Relaxed structures from a DFT study of an adlayer of NO on Si-terminated C54-TiSi2(111)

They can include metastable forms and reference structures, such as a clean host or a free molecule. Learned potentials proposed many of the starting structures, and made any amorphous part.

A slab (N18O18Si48Ti24), relaxed in rev-vdW-DF2 with the first 30 atoms held:
108
Lattice="11.8869 0 0 -3.2621 11.4608 0 0 0 22.5" pbc="T T F"
Si 0.07 2.651 6
Si 6.014 2.651 6
Si 2.945 6.471 6
Si 8.889 6.471 6
Si -0.123 10.292 6
Si 5.82 10.292 6
Si 3.042 1.896 6.934
Si 8.986 1.896 6.934
Si -0.026 5.716 6.934
Si 5.917 5.716 6.934
Si 2.849 9.536 6.934
Si 8.792 9.536 6.934
Ti 5.072 0.384 7.256
Ti 11.016 0.384 7.256
Ti 2.004 4.204 7.256
Ti 7.947 4.204 7.256
Ti -1.065 8.024 7.256
Ti 4.879 8.024 7.256
Ti -0.968 3.448 8.19
Ti 4.975 3.448 8.19
Ti 1.907 7.269 8.19
Ti 7.85 7.269 8.19
Ti -1.162 11.089 8.19
Ti 4.782 11.089 8.19
Si 1.062 1.936 8.512
Si 7.005 1.936 8.512
Si 3.937 5.757 8.512
Si 9.88 5.757 8.512
Si 0.868 9.577 8.512
Si 6.812 9.577 8.512
Si 4.03 1.206 9.443
Si 9.974 1.214 9.442
Si 0.936 5.037 9.414
Si 6.865 5.04 9.406
Si -2.151 8.886 9.405
Si 3.805 8.86 9.434
Si 2.896 3.43 9.639
Si 8.818 3.447 9.644
Si -0.143 7.29 9.633
Si 5.773 7.297 9.583
Si 2.678 11.033 9.652
Si 8.616 11.057 9.67
Si -0.042 2.688 10.596
Si 5.904 2.663 10.605
Si 2.827 6.536 10.63
Si 8.832 6.589 10.581
Si 5.648 10.236 10.627
Si -0.312 10.253 10.6
Ti 1.991 1.192 10.992
Ti 7.959 1.195 10.994
Ti 4.86 4.982 11.129
Ti 1.799 8.844 11.089
Ti -1.06 5.028 11.15
Ti 7.805 8.902 11.173
Ti 4.785 7.926 11.834
Ti -1.18 8.05 11.778
Ti 1.871 4.174 11.975
Ti 7.758 4.241 12.021
Si 6.824 6.613 11.954
Ti 5.072 0.275 12.059
Ti 10.96 0.348 12.093
Si 0.874 6.565 12.174
N 1.129 0.147 12.511
N 7.13 0.107 12.485
N 3.799 3.965 12.544
N 9.684 4.077 12.558
Si 3.643 2.225 12.787
Si 9.567 2.335 12.782
N 1.715 9.786 12.926
Si 6.19 2.489 13.135
Si 0.203 2.571 13.071
N 7.542 9.835 13.065
Si -1.984 9.929 13.067
Si 4.149 9.932 13.101
N 1.959 5.749 13.337
N 7.808 5.935 13.29
N -0.064 7.678 13.285
O 4.529 4.922 13.394
O 10.388 5.083 13.36
Si 9.47 6.585 13.443
Si 3.613 6.406 13.486
N 5.564 7.741 13.504
O 6.512 0.841 13.599
O 0.553 0.94 13.597
N 3.807 0.288 13.67
N 9.8 0.511 13.79
O 7.366 4.75 13.901
O 1.571 4.561 13.958
O 2.781 9.596 14.026
Si 0.273 10.008 14.031
O 8.641 9.704 14.157
Si 6.223 10.317 14.197
O 3.235 1.449 14.279
O 9.238 1.713 14.35
O 0.378 8.206 14.427
O 6.114 7.956 14.577
N -0.377 3.093 15.125
N 5.641 2.936 15.175
N 9.516 6.699 15.353
N 3.641 6.798 15.415
O 5.888 2.048 15.892
O 0.079 2.356 15.899
N 0.618 10.333 15.905
O 2.65 6.496 15.999
O 9.687 7.687 15.99
N 6.658 10.208 16.107
O 0.093 11.144 16.584
O 6.067 10.932 16.838

A slab (N18O18Si48Ti24, net moment 0.3 μB), relaxed in rev-vdW-DF2 with the first 30 atoms held:
108
Lattice="11.8869 0 0 -3.2621 11.4608 0 0 0 22.5" pbc="T T F"
Si 0.07 2.651 6
Si 6.014 2.651 6
Si 2.945 6.471 6
Si 8.889 6.471 6
Si -0.123 10.292 6
Si 5.82 10.292 6
Si 3.042 1.896 6.934
Si 8.986 1.896 6.934
Si -0.026 5.716 6.934
Si 5.917 5.716 6.934
Si 2.849 9.536 6.934
Si 8.792 9.536 6.934
Ti 5.072 0.384 7.256
Ti 11.016 0.384 7.256
Ti 2.004 4.204 7.256
Ti 7.947 4.204 7.256
Ti -1.065 8.024 7.256
Ti 4.879 8.024 7.256
Ti -0.968 3.448 8.19
Ti 4.975 3.448 8.19
Ti 1.907 7.269 8.19
Ti 7.85 7.269 8.19
Ti -1.162 11.089 8.19
Ti 4.782 11.089 8.19
Si 1.062 1.936 8.512
Si 7.005 1.936 8.512
Si 3.937 5.757 8.512
Si 9.88 5.757 8.512
Si 0.868 9.577 8.512
Si 6.812 9.577 8.512
Si 4.03 1.22 9.445
Si 9.973 1.22 9.445
Si 0.939 5.019 9.396
Si 6.882 5.019 9.396
Si -2.146 8.865 9.425
Si 3.798 8.865 9.425
Si -0.18 7.281 9.585
Si 5.763 7.281 9.585
Si 2.661 11.027 9.604
Si 8.604 11.026 9.603
Si 2.92 3.456 9.726
Si 8.864 3.456 9.726
Si 2.837 6.579 10.6
Si 8.781 6.578 10.599
Si -0.317 10.235 10.616
Si 5.626 10.234 10.616
Si -0.038 2.668 10.708
Si 5.905 2.668 10.708
Ti -1.096 5.019 10.964
Ti 4.847 5.019 10.965
Ti 1.807 8.877 11.15
Ti 7.751 8.877 11.15
Ti 2.177 1.214 11.277
Ti 8.12 1.213 11.277
Ti 5.023 0.362 11.853
Ti 10.966 0.361 11.852
Ti -1.229 7.915 11.852
Ti 4.714 7.915 11.852
Si 0.79 6.564 11.957
Si 6.733 6.563 11.957
Ti 2.008 4.294 12.052
Ti 7.952 4.294 12.053
N 0.96 0.007 12.353
N 6.904 0.006 12.354
N 3.98 4.452 12.77
N 9.924 4.452 12.77
N 3.367 0.85 13.001
N 9.311 0.85 13
Si 4.701 2.908 12.994
Si 10.646 2.909 12.993
N 1.514 9.933 12.986
N 7.458 9.933 12.987
Si -1.984 9.888 13.076
Si 3.959 9.887 13.077
N 1.756 5.954 13.322
N 7.7 5.954 13.322
O 0.385 0.818 13.5
O 6.328 0.817 13.501
Si 0.939 2.502 13.595
Si 6.882 2.502 13.595
N -0.477 7.81 13.556
N 5.467 7.809 13.555
Si 3.372 6.635 13.726
Si 9.315 6.635 13.726
Si 0.121 10.693 13.839
Si 6.065 10.694 13.84
O 1.333 4.727 13.878
O 7.277 4.726 13.879
O 3.687 1.953 13.966
O 9.631 1.954 13.964
O 2.575 9.708 14.037
O 8.519 9.708 14.037
O 4.154 5.188 14.065
O 10.098 5.188 14.065
O 0.047 7.907 14.629
O 5.992 7.905 14.628
N 3.153 7.202 15.415
N 9.095 7.201 15.416
N 1.411 2.521 15.491
N 7.35 2.518 15.492
N 0.706 10.954 15.495
N 6.654 10.957 15.495
O 1.29 1.483 16.058
O 7.236 1.479 16.056
O 3.582 8.072 16.123
O 9.525 8.07 16.125
O 0.258 11.344 16.544
O 6.216 11.362 16.542

A slab (N24O24Si48Ti24), relaxed in rev-vdW-DF2 with the first 30 atoms held:
120
Lattice="11.8869 0 0 -3.2621 11.4608 0 0 0 22.5" pbc="T T F"
Si 0.07 2.651 6
Si 6.014 2.651 6
Si 2.945 6.471 6
Si 8.889 6.471 6
Si -0.123 10.292 6
Si 5.82 10.292 6
Si 3.042 1.896 6.934
Si 8.986 1.896 6.934
Si -0.026 5.716 6.934
Si 5.917 5.716 6.934
Si 2.849 9.536 6.934
Si 8.792 9.536 6.934
Ti 5.072 0.384 7.256
Ti 11.016 0.384 7.256
Ti 2.004 4.204 7.256
Ti 7.947 4.204 7.256
Ti -1.065 8.024 7.256
Ti 4.879 8.024 7.256
Ti -0.968 3.448 8.19
Ti 4.975 3.448 8.19
Ti 1.907 7.269 8.19
Ti 7.85 7.269 8.19
Ti -1.162 11.089 8.19
Ti 4.782 11.089 8.19
Si 1.062 1.936 8.512
Si 7.005 1.936 8.512
Si 3.937 5.757 8.512
Si 9.88 5.757 8.512
Si 0.868 9.577 8.512
Si 6.812 9.577 8.512
Si 9.913 1.22 9.431
Si 0.871 4.969 9.441
Si -2.118 8.846 9.421
Si 3.836 8.938 9.43
Si 4.085 1.226 9.463
Si 6.817 5.111 9.47
Si 2.889 3.425 9.622
Si 8.77 3.449 9.699
Si -0.104 7.257 9.715
Si 5.862 7.406 9.69
Si 2.734 11.105 9.725
Si 8.649 11.077 9.657
Si -0.132 2.627 10.489
Si 2.99 6.76 10.477
Si -0.23 10.329 10.539
Si 8.728 6.557 10.647
Si 5.748 10.296 10.564
Si 5.954 2.76 10.653
Ti 1.968 1.145 10.999
Ti 7.913 1.054 10.994
Ti 1.808 8.915 11.036
Ti 7.772 8.88 11.072
Ti -1.262 4.838 11.23
Ti 4.684 4.963 11.235
Ti 10.828 0.538 11.855
Ti 1.948 4 11.892
N 2.594 5.88 11.948
Ti 4.967 8.08 11.906
Ti 4.867 0.359 11.97
Ti 7.829 4.415 11.999
Ti -0.94 7.76 12.053
N 6.335 1.741 12.176
O 5.562 6.22 12.486
N 0.984 0.613 12.578
O 3.789 3.698 12.621
Si -2.356 10.294 12.63
N 9.493 4.11 12.75
N -0.541 5.846 12.802
Si 7.164 6.731 12.812
N 1.005 8.025 12.842
N 6.866 8.438 13.011
Si 3.392 9.611 13.223
Si 3.578 2.17 13.325
Si 2.203 6.862 13.322
N 0.89 3.317 13.368
O -0.998 9.599 13.407
N 1.752 10.357 13.495
O 10.637 1.544 13.567
O 6.903 4.013 13.602
O -1.431 6.717 13.565
Si 8.991 0.479 13.723
Si 6.607 2.428 13.768
O 4.399 10.762 13.771
O 4.945 0.243 13.943
N 3.514 7.935 13.922
Si 0.495 9.228 13.95
Si 0.434 1.568 14.046
Si 0.354 4.849 14.008
N 8.412 10.44 13.973
N 8.06 1.784 14.47
N 4.979 2.511 14.546
Si 9.394 4.133 14.466
O 1.62 5.819 14.466
Si 7.227 9.274 14.502
N 2.281 1.665 14.669
O -3.102 11.427 14.919
N -0.889 4.43 15.126
O 8.793 2.764 15.229
N 6.386 10.883 15.238
O 3.8 7.606 15.257
N 8.394 8.047 15.406
N 8.413 5.423 15.467
O 4.822 3.092 15.647
N 6.458 5.96 15.734
N 6.124 8.4 15.674
N 0.425 8.949 15.683
O 2.705 1.291 15.757
N 0.034 2.27 15.945
N 3.018 8.847 16.182
O -0.427 3.764 16.256
O 0.239 9.929 16.436
O 5.986 11.095 16.366
N 0.176 7.391 16.539
O 8.823 5.513 16.596
O 8.606 8.038 16.579
O 0.429 1.75 16.914
O 6.452 6.016 16.876
O 6.143 8.522 16.856
O 3.15 8.668 17.305
O -0.016 7.692 17.637
